Relaxed surfaces of TiHf2N2 (Immm)

Miller indices refer to the conventional cell with roughly a = 3.1 Å, b = 9.4 Å, c = 4.5 Å. A slab's termination, or an adsorbate's site, needn't be the most stable one. Unless it was free, the lattice is the bulk crystal's, which may come from another functional.

A (001) slab (12 Hf, 12 N and 6 Ti atoms), relaxed in r2SCAN:
30
Lattice="3.1012 0 0 0 9.1572 0 0 0 26.429" pbc="T T F"
N 1.551 1.515 7.44
N 1.551 7.643 7.44
Ti 0 0 7.629
Hf 0 2.959 7.594
Hf 0 6.198 7.594
Hf 1.551 1.537 9.814
N 0 3.079 9.785
Ti 1.551 4.579 9.777
N 0 6.078 9.785
Hf 1.551 7.62 9.814
Ti 0 0 12.099
N 1.551 1.493 12.091
Hf 0 3.01 12.061
Hf 0 6.147 12.061
N 1.551 7.664 12.091
N 0 3.085 14.338
Ti 1.551 4.579 14.33
N 0 6.072 14.338
Hf 1.551 1.568 14.368
Hf 1.551 7.589 14.368
N 1.551 1.5 16.644
Hf 0 3.041 16.615
Hf 0 6.116 16.615
N 1.551 7.657 16.644
Ti 0 0 16.652
Hf 1.551 1.619 18.835
Ti 1.551 4.579 18.8
Hf 1.551 7.538 18.835
N 0 3.064 18.989
N 0 6.093 18.989

A (130) slab (12 Hf, 12 N and 6 Ti atoms), relaxed in r2SCAN:
30
Lattice="4.5716 0 0 -2.2858 6.5271 0 0 0 25.9362" pbc="T T F"
N 0 2.22 7.393
N 0 6.47 7.359
Hf 2.286 2.14 7.531
Hf 0 0.086 7.555
Ti 0 4.297 7.706
N 0 0.017 9.689
Hf 2.286 0.049 9.659
Ti 0 2.167 9.719
N 0 4.337 9.693
Hf 2.286 4.377 9.717
Hf 0 4.317 11.827
Ti 0 0.012 11.863
N 0 2.138 11.859
Hf 2.286 2.186 11.916
N 2.286 4.382 11.916
Hf 0 2.131 14.02
N 2.286 6.462 14.021
Hf 2.286 0 14.109
N 2.286 2.179 14.078
Ti 2.286 4.305 14.073
Ti 2.286 2.15 16.217
N 2.286 4.3 16.247
N 0 6.507 16.243
Hf 2.286 6.467 16.219
Hf 0 4.268 16.278
Ti 2.286 0.02 18.23
Hf 0 2.177 18.405
Hf 2.286 4.231 18.381
N 2.286 2.097 18.543
N 0 4.374 18.577

A (011) slab (8 Hf, 8 N and 4 Ti atoms), relaxed in r2SCAN:
20
Lattice="3.1012 0 0 1.5506 5.1174 0 0 0 29.9604" pbc="T T F"
Hf 3.101 2.805 7.64
N 1.551 1.407 8.145
Ti 3.101 0.074 8.776
N 3.101 3.816 9.507
Hf 1.551 2.443 10.238
Hf 3.101 4.744 11.578
N 1.551 3.395 12.284
Ti 3.101 2.034 12.932
N 1.551 0.696 13.6
Hf 1.551 4.465 14.284
Hf 1.551 1.661 15.676
N 3.101 0.313 16.36
Ti 3.101 4.092 17.028
N 1.551 2.731 17.676
Hf 3.101 1.382 18.382
Hf 1.551 3.683 19.723
N 3.101 2.31 20.453
Ti 1.551 0.935 21.184
N 1.551 4.719 21.815
Hf 3.101 3.321 22.32
